Relaxed structures from a DFT study of the MnP-type NiSi(010) / about 10 Å of melt-quenched TaN / MnP-type NiSi(010) junction

They can include metastable forms and reference structures, such as a clean host or a free molecule. Learned potentials proposed many of the starting structures, and made any amorphous part.

One of the parted halves (42 Ni and 42 Si atoms), relaxed in r2SCAN with the first 36 atoms held:
84
Lattice="7.5598 0 0 -2.807 11.2978 0 0 0 46" pbc="T T F"
Ni 7.141 0.09 35.272
Si 3.705 1.593 35.272
Si 0.609 2.22 35.272
Ni 5.915 2.434 35.272
Ni 3.686 3.856 35.272
Si 0.25 5.359 35.272
Si 4.713 5.986 35.272
Ni 2.459 6.199 35.272
Ni 0.23 7.622 35.272
Si 4.354 9.125 35.272
Si 1.258 9.752 35.272
Ni -0.996 9.965 35.272
Ni 3.415 0.033 36.944
Si 1.161 0.246 36.944
Si 5.624 0.873 36.944
Ni 2.188 2.376 36.944
Ni -0.041 3.799 36.944
Si 5.265 4.012 36.944
Si 2.169 4.639 36.944
Ni -1.267 6.142 36.944
Ni 4.063 7.564 36.944
Si 1.81 7.778 36.944
Si -1.287 8.405 36.944
Ni 2.837 9.908 36.944
Ni 7.141 0.09 38.616
Si 3.705 1.593 38.616
Si 0.609 2.22 38.616
Ni 5.915 2.434 38.616
Ni 3.686 3.856 38.616
Si 0.25 5.359 38.616
Si 4.713 5.986 38.616
Ni 2.459 6.199 38.616
Ni 0.23 7.622 38.616
Si 4.354 9.125 38.616
Si 1.258 9.752 38.616
Ni -0.996 9.965 38.616
Ni 7.122 0.108 28.747
Si 3.777 1.63 28.669
Si 0.558 2.143 28.668
Ni 5.891 2.446 28.748
Ni 3.672 3.876 28.747
Si 0.321 5.401 28.671
Si 4.665 5.914 28.665
Ni 2.437 6.215 28.748
Ni 0.215 7.645 28.747
Si 4.426 9.162 28.666
Si 1.21 9.682 28.664
Ni -1.019 9.979 28.746
Ni 3.418 0.038 30.28
Si 1.169 0.232 30.277
Si 5.63 0.857 30.278
Ni 2.176 2.366 30.277
Ni -0.036 3.805 30.276
Si 5.276 4.002 30.276
Si 2.178 4.623 30.276
Ni -1.28 6.135 30.279
Ni 4.068 7.572 30.279
Si 1.819 7.769 30.277
Si -1.28 8.392 30.277
Ni 2.825 9.899 30.28
Si 3.712 1.594 31.929
Si 0.603 2.209 31.93
Si 0.257 5.36 31.928
Si 4.707 5.976 31.93
Si 4.362 9.127 31.93
Si 1.251 9.742 31.931
Ni 7.137 0.088 31.972
Ni 5.914 2.434 31.969
Ni 3.683 3.854 31.97
Ni 2.458 6.2 31.969
Ni 0.227 7.62 31.97
Ni -0.997 9.966 31.971
Ni 3.421 0.026 33.604
Si 1.168 0.254 33.617
Si 5.613 0.867 33.617
Ni 2.192 2.367 33.603
Ni -0.034 3.792 33.603
Si 5.272 4.02 33.616
Si 2.159 4.632 33.616
Ni -1.264 6.133 33.603
Ni 4.07 7.558 33.604
Si 1.816 7.786 33.616
Si -1.297 8.398 33.618
Ni 2.84 9.899 33.604

One of the parted halves (36 N, 42 Ni, 42 Si and 36 Ta atoms), relaxed in r2SCAN with the first 36 atoms held:
156
Lattice="7.5598 0 0 -2.807 11.2978 0 0 0 46" pbc="T T F"
Si 1.579 0.156 6.5
Si 6.043 0.783 6.5
Ni 2.607 2.285 6.5
Ni 0.377 3.708 6.5
Si 5.684 3.922 6.5
Si 2.587 4.549 6.5
Ni -0.849 6.051 6.5
Ni 4.482 7.474 6.5
Si 2.228 7.688 6.5
Si -0.868 8.315 6.5
Ni 3.255 9.817 6.5
Ni 1.026 11.24 6.5
Ni 0 0 8.172
Si 4.124 1.502 8.172
Si 1.027 2.13 8.172
Ni 6.333 2.343 8.172
Ni 4.104 3.766 8.172
Si 0.668 5.268 8.172
Si 5.132 5.896 8.172
Ni 2.878 6.109 8.172
Ni 0.649 7.532 8.172
Si 4.772 9.034 8.172
Si 1.676 9.662 8.172
Ni -0.578 9.875 8.172
Si 1.579 0.156 9.844
Si 6.043 0.783 9.844
Ni 2.607 2.285 9.844
Ni 0.377 3.708 9.844
Si 5.684 3.922 9.844
Si 2.587 4.549 9.844
Ni -0.849 6.051 9.844
Ni 4.482 7.474 9.844
Si 2.228 7.688 9.844
Si -0.868 8.315 9.844
Ni 3.255 9.817 9.844
Ni 1.026 11.24 9.844
Ni 0 0.012 11.5
Si 4.129 1.515 11.514
Si 1.053 2.126 11.534
Ni 6.344 2.341 11.505
Ni 4.104 3.766 11.515
Si 0.669 5.27 11.517
Si 5.123 5.894 11.508
Ni 2.87 6.107 11.504
Ni 0.634 7.53 11.512
Si 4.758 9.053 11.495
Si 1.674 9.646 11.501
Ni -0.591 9.884 11.519
Si -0.93 8.316 13.147
Ni 1.044 11.225 13.125
Si 1.551 0.16 13.215
Si 6.134 0.759 13.202
Ni 2.633 2.265 13.236
Ni 0.38 3.708 13.166
Si 5.699 3.917 13.169
Si 2.611 4.545 13.206
Ni -0.876 6.051 13.182
Ni 4.453 7.49 13.156
Si 2.218 7.689 13.164
Ni 3.247 9.804 13.183
Ni 0.591 7.519 14.738
Ni -0.599 9.876 14.732
Si 4.28 1.443 14.77
Si 0.977 2.097 14.803
Si 0.684 5.283 14.827
Si 5.043 5.937 14.813
Ni 6.363 2.333 14.905
Ni 4.201 3.788 14.854
Ni 2.852 6.106 14.915
Si 4.702 9.082 14.902
Si 1.62 9.693 14.853
Ni 0.059 0.017 15.078
Ni 2.732 2.278 16.031
Ni -0.938 6.004 16.315
Si 2.17 7.732 16.344
Si -0.962 8.266 16.327
Ni 0.467 3.752 16.438
Ni 3.86 0.006 16.515
Si 5.833 3.849 16.539
Si 2.646 4.419 16.528
Ni 4.445 7.531 16.54
Si 6.015 0.706 16.597
Ni 3.092 9.772 16.573
Si 1.658 0.374 16.937
N 1.426 7.523 17.91
N 5.288 3.394 18.179
N 1.523 1.66 18.305
Ta 3.693 1.971 18.3
N 2.944 4.836 18.26
Ta 0.942 5.614 18.338
Ta 4.876 5.647 18.333
Ta 0.262 9.479 18.343
Ta 5.077 9.644 18.332
Ta -0.508 2.207 18.577
N 4.456 7.627 18.575
Ta 2.675 11.142 19.084
N -0.822 6.047 19.153
Ta 2.676 8.317 19.418
N 0.63 11.259 19.507
N 7.5 0.033 19.587
N 0.389 8.418 20.123
Ta 1.745 0.759 20.248
N 3.142 2.464 20.187
Ta -1.521 7.696 20.183
N 1.139 5.153 20.323
Ta 3 4.435 20.445
N 4.763 5.544 20.426
N -0.63 2.659 20.536
Ta -0.836 4.715 20.869
Ta 4.963 2.172 21.175
N 5.49 0.154 21.319
Ta 4.337 10.049 21.312
Ta 0.991 10.099 21.269
N 2.602 8.697 21.438
Ta 1.402 6.912 21.551
N -1.102 10.425 21.761
N -0.647 6.665 22.016
N 5.045 8.217 22.03
N 3.857 3.941 22.261
Ta 4.714 6.203 22.408
Ta 0.209 2.213 22.464
N -0.055 4.237 22.818
Ta -0.72 8.643 23.036
N 2.771 6.521 23.123
Ta 2.128 4.345 23.27
Ta 5.389 0.459 23.435
N 1.083 10.206 23.355
Ta 5.514 3.574 23.471
Ta 2.022 0.298 23.627
Ta 2.587 8.572 23.558
N -0.113 0.505 23.679
N 1.735 2.374 23.889
Ta -0.254 6.028 24.07
N 5.266 5.526 24.334
N -1.178 9.793 24.805
N 5.356 2.176 24.986
N 1.366 5.415 25.065
Ta 3.331 6.093 25.141
N 3.978 8.142 25.159
Ta 4.246 10.222 25.228
N 3.296 0.581 25.353
Ta 0.029 2.087 25.415
Ta 3.188 2.658 25.355
Ta 0.975 9.835 25.457
Ta -1.276 8 26.105
Ta 5.623 4.966 26.336
Ta 5.212 0.707 26.406
N 3.641 4.428 26.489
Ta 1.702 0.307 26.594
N -0.412 3.732 26.61
Ta 1.543 4.318 26.728
N 0.57 8.155 26.693
Ta 2.545 8.151 26.782
N 2.782 10.126 26.81
N 1.775 2.238 26.918
N 5.468 6.631 27.21

One of the parted halves (42 Ni and 42 Si atoms), relaxed in r2SCAN with the first 36 atoms held:
84
Lattice="7.5598 0 0 -2.807 11.2978 0 0 0 46" pbc="T T F"
Ni 7.136 0.733 35.095
Ni 4.907 2.156 35.095
Si 2.653 2.37 35.095
Si -0.443 2.997 35.095
Ni 3.68 4.499 35.095
Ni 1.451 5.922 35.095
Si -0.803 6.136 35.095
Si 3.661 6.763 35.095
Ni 0.225 8.265 35.095
Ni -2.005 9.688 35.095
Si 3.301 9.902 35.095
Si 0.205 10.529 35.095
Si 5.556 0.578 36.767
Ni 3.303 0.791 36.767
Ni 1.074 2.214 36.767
Si 5.197 3.716 36.767
Si 2.101 4.344 36.767
Ni -0.153 4.557 36.767
Ni 5.178 5.98 36.767
Si 1.741 7.482 36.767
Si -1.355 8.11 36.767
Ni 3.951 8.323 36.767
Ni 1.722 9.746 36.767
Si -1.714 11.248 36.767
Ni 7.136 0.733 38.439
Ni 4.907 2.156 38.439
Si 2.653 2.37 38.439
Si -0.443 2.997 38.439
Ni 3.68 4.499 38.439
Ni 1.451 5.922 38.439
Si -0.803 6.136 38.439
Si 3.661 6.763 38.439
Ni 0.225 8.265 38.439
Ni -2.005 9.688 38.439
Si 3.301 9.902 38.439
Si 0.205 10.529 38.439
Si 2.694 2.432 28.485
Si -0.518 2.955 28.488
Si -0.757 6.21 28.486
Si 3.588 6.715 28.492
Si 3.35 9.975 28.492
Si 0.133 10.495 28.488
Ni 7.151 0.713 28.572
Ni 4.925 2.137 28.57
Ni 3.69 4.47 28.571
Ni 1.471 5.905 28.571
Ni 0.238 8.247 28.57
Ni -1.981 9.678 28.571
Si 5.546 0.588 30.103
Ni 3.297 0.783 30.108
Ni 1.083 2.219 30.105
Si 5.186 3.727 30.1
Si 2.086 4.35 30.099
Ni -0.163 4.547 30.098
Ni 5.187 5.983 30.101
Si 1.731 7.496 30.098
Si -1.368 8.119 30.096
Ni 3.944 8.314 30.097
Ni 1.732 9.753 30.101
Si -1.72 11.262 30.103
Ni 7.138 0.734 31.795
Ni 4.906 2.154 31.795
Si 2.657 2.379 31.754
Si -0.453 2.994 31.753
Ni 3.681 4.499 31.792
Ni 1.45 5.92 31.791
Si -0.799 6.144 31.751
Si 3.652 6.76 31.75
Ni 0.226 8.265 31.791
Ni -2.004 9.685 31.793
Si 3.307 9.91 31.751
Si 0.197 10.525 31.753
Si 5.549 0.568 33.44
Ni 3.296 0.797 33.427
Ni 1.069 2.222 33.427
Si 5.207 3.723 33.44
Si 2.093 4.335 33.439
Ni -0.161 4.563 33.426
Ni 5.173 5.988 33.425
Si 1.751 7.488 33.439
Si -1.362 8.1 33.439
Ni 3.944 8.328 33.425
Ni 1.719 9.753 33.426
Si -1.704 11.254 33.44

One of the parted halves (40 Ni and 40 Si atoms), relaxed in r2SCAN with the first 36 atoms held:
80
Lattice="7.5598 0 0 -2.807 11.2978 0 0 0 46" pbc="T T F"
Si 1.579 0.156 6.5
Si 6.043 0.783 6.5
Ni 2.607 2.285 6.5
Ni 0.377 3.708 6.5
Si 5.684 3.922 6.5
Si 2.587 4.549 6.5
Ni -0.849 6.051 6.5
Ni 4.482 7.474 6.5
Si 2.228 7.688 6.5
Si -0.868 8.315 6.5
Ni 3.255 9.817 6.5
Ni 1.026 11.24 6.5
Ni 0 0 8.172
Si 4.124 1.502 8.172
Si 1.027 2.13 8.172
Ni 6.333 2.343 8.172
Ni 4.104 3.766 8.172
Si 0.668 5.268 8.172
Si 5.132 5.896 8.172
Ni 2.878 6.109 8.172
Ni 0.649 7.532 8.172
Si 4.772 9.034 8.172
Si 1.676 9.662 8.172
Ni -0.578 9.875 8.172
Si 1.579 0.156 9.844
Si 6.043 0.783 9.844
Ni 2.607 2.285 9.844
Ni 0.377 3.708 9.844
Si 5.684 3.922 9.844
Si 2.587 4.549 9.844
Ni -0.849 6.051 9.844
Ni 4.482 7.474 9.844
Si 2.228 7.688 9.844
Si -0.868 8.315 9.844
Ni 3.255 9.817 9.844
Ni 1.026 11.24 9.844
Si 4.125 1.523 11.504
Si 1.015 2.11 11.486
Ni 6.323 2.348 11.495
Ni 4.096 3.788 11.507
Si 0.652 5.293 11.493
Si 5.154 5.906 11.535
Ni 2.886 6.118 11.486
Ni 0.652 7.542 11.525
Si 4.793 9.02 11.512
Si 1.663 9.658 11.499
Ni -0.589 9.875 11.528
Ni 4.745 11.295 11.505
Ni 2.58 2.294 13.134
Ni 0.36 3.701 13.086
Si 2.518 4.576 13.149
Ni 3.264 9.821 13.11
Ni 1.035 11.251 13.147
Si 1.573 0.218 13.17
Si 6.043 0.787 13.175
Si 5.69 3.945 13.155
Ni -0.833 6.009 13.238
Ni 4.526 7.47 13.19
Si 2.287 7.642 13.163
Si -0.86 8.28 13.194
Ni 4.034 3.787 14.6
Ni 6.313 2.382 14.739
Si 1.664 9.583 14.747
Ni 0.019 0.08 14.835
Si 4.091 1.589 14.812
Ni 2.837 6.074 14.829
Ni 0.715 7.467 14.764
Si 4.81 9.13 14.807
Ni -0.568 9.918 14.772
Si 1.028 2.368 14.901
Si 5.075 5.727 14.947
Si 0.775 5.041 14.968
Si 1.819 0.52 16.2
Ni -0.739 6.094 16.188
Ni 4.538 7.475 16.231
Ni 1.089 11.183 16.208
Si 5.94 0.782 16.326
Si -0.9 8.277 16.313
Ni 3.249 9.815 16.264
Si 2.326 7.753 16.37

One of the parted halves (36 N, 44 Ni, 44 Si and 36 Ta atoms), relaxed in r2SCAN with the first 36 atoms held:
160
Lattice="7.5598 0 0 -2.807 11.2978 0 0 0 46" pbc="T T F"
Ni 6.021 0.213 35.457
Si 3.767 0.426 35.457
Si 0.671 1.054 35.457
Ni 4.794 2.556 35.457
Ni 2.565 3.979 35.457
Si 0.311 4.192 35.457
Si 4.775 4.819 35.457
Ni 1.339 6.322 35.457
Ni -0.891 7.745 35.457
Si 4.415 7.958 35.457
Si 1.319 8.585 35.457
Ni -2.117 10.088 35.457
Ni 2.188 0.271 37.129
Si 6.311 1.773 37.129
Si 3.215 2.4 37.129
Ni 0.961 2.614 37.129
Ni 6.292 4.036 37.129
Si 2.855 5.539 37.129
Si -0.241 6.166 37.129
Ni 5.065 6.38 37.129
Ni 2.836 7.802 37.129
Si -0.6 9.305 37.129
Si 3.864 9.932 37.129
Ni 1.61 10.146 37.129
Ni 6.021 0.213 38.801
Si 3.767 0.426 38.801
Si 0.671 1.054 38.801
Ni 4.794 2.556 38.801
Ni 2.565 3.979 38.801
Si 0.311 4.192 38.801
Si 4.775 4.819 38.801
Ni 1.339 6.322 38.801
Ni -0.891 7.745 38.801
Si 4.415 7.958 38.801
Si 1.319 8.585 38.801
Ni -2.117 10.088 38.801
Ni 0.626 3.605 16.617
Ta 5.01 2.66 17.083
Si -1.067 4.901 17.073
Ni 2.61 1.606 17.179
Si 2.692 3.782 17.339
N -0.746 8.792 17.813
N 1.838 7.456 17.857
N 6.094 1.637 18.243
Ta 1.218 5.572 18.622
Ta -1.214 7.063 18.563
Ta 0.208 2.671 18.791
Ta 4.581 4.698 18.88
Ta 3.507 7.431 18.859
Ta 1.11 9.037 18.905
N 3.334 9.641 18.888
Ta -2.118 9.783 18.915
N -0.755 4.731 19.078
Ta 2.593 0.721 19.43
Ta 5.885 0.252 19.679
N 0.459 0.531 19.715
N 2.97 5.849 19.901
N 1.875 2.49 20.032
N 0.312 7.313 19.956
N 5.154 7.999 20.113
N -0.421 10.007 20.229
N 4.276 1.041 20.626
N 4.62 3.867 20.819
Ta 2.518 4.112 20.934
Ta -1.003 4.413 21.115
Ta 3.551 9.02 21.258
Ta 1.726 6.926 21.362
Ta 0.53 2.003 21.511
Ta -0.87 8.167 21.561
Ta 1.111 10.538 21.647
Ta -2.015 10.739 21.619
Ta 4.799 2.263 22.157
N -1.184 6.039 22.239
N 2.633 2.56 22.502
N 1.592 5.114 22.509
N 3.411 7.455 22.576
N 6.703 3.118 22.731
N -0.499 9.973 22.795
N 0.667 7.717 23.144
N 4.335 0.491 23.325
N 0.316 0.576 23.271
Ta 4.777 6.348 23.548
Ta 2.349 0.821 23.719
Ta 3.307 10.807 23.783
Ta 0.282 5.968 23.929
Ta 2.51 4.032 23.987
N 4.462 4.356 24.04
Ta 2.321 8.152 24.335
Ta -1.034 8.837 24.349
Ta -0.423 2.217 24.457
N 1.536 2.407 24.776
N -1.344 6.747 24.94
N 4.65 9.42 24.934
N 3.62 6.844 25.204
N 1.969 9.815 25.345
N 1.376 4.933 25.515
N -0.486 10.862 25.507
N 6.305 0.73 25.573
N 1.058 7.264 25.848
N -0.832 3.634 25.946
Ta 4.69 3.863 26.091
Ta 4.418 0.382 26.204
Ta -2.34 10.921 26.271
N 3.576 2.212 26.354
Ta 5.089 7.808 26.45
Ta -0.331 5.722 26.643
Ta 0.402 9.08 26.622
Ta 1.782 3.199 26.659
Ta 2.701 6.029 26.815
N 0.822 1.491 27.215
N 4.966 5.597 27.165
Ta 6.704 2.678 27.929
Ni 4.164 2.166 28.224
Ni -2.129 9.851 28.537
Si 0.922 11.084 28.6
Si 0.672 0.77 28.823
Si 4.858 4.691 28.752
Ni -0.908 7.685 28.775
Ni 5.938 0.282 28.863
Si 0.549 4.465 28.886
Ni 1.421 6.441 28.928
Si 4.312 7.872 28.868
Ni 2.714 4.021 28.998
Si 1.182 8.602 29.023
Ni 0.95 2.594 30.339
Si 3.888 9.931 30.342
Ni 2.195 0.211 30.387
Si 6.18 1.845 30.421
Si 3.252 2.292 30.353
Ni 6.387 4.096 30.391
Si 2.925 5.606 30.505
Si -0.246 6.256 30.519
Ni 5.08 6.383 30.493
Si -0.738 9.238 30.454
Ni 2.813 7.829 30.553
Ni 1.615 10.144 30.574
Ni 2.59 3.954 32.037
Ni 6.038 0.223 32.067
Si 3.745 0.449 32.108
Si 0.673 1.078 32.057
Ni 4.785 2.534 32.111
Si 0.334 4.181 32.107
Si 4.839 4.784 32.104
Ni -2.131 10.096 32.124
Ni 1.353 6.328 32.176
Ni -0.902 7.744 32.225
Si 4.422 7.985 32.158
Si 1.272 8.584 32.19
Ni 2.171 0.297 33.782
Si 6.314 1.752 33.768
Si 3.207 2.412 33.781
Ni 0.958 2.609 33.778
Ni 6.298 4.018 33.804
Si 2.87 5.506 33.766
Si -0.246 6.131 33.811
Ni 5.061 6.365 33.79
Ni 2.835 7.796 33.803
Si -0.604 9.345 33.821
Si 3.855 9.947 33.791
Ni 1.606 10.175 33.788
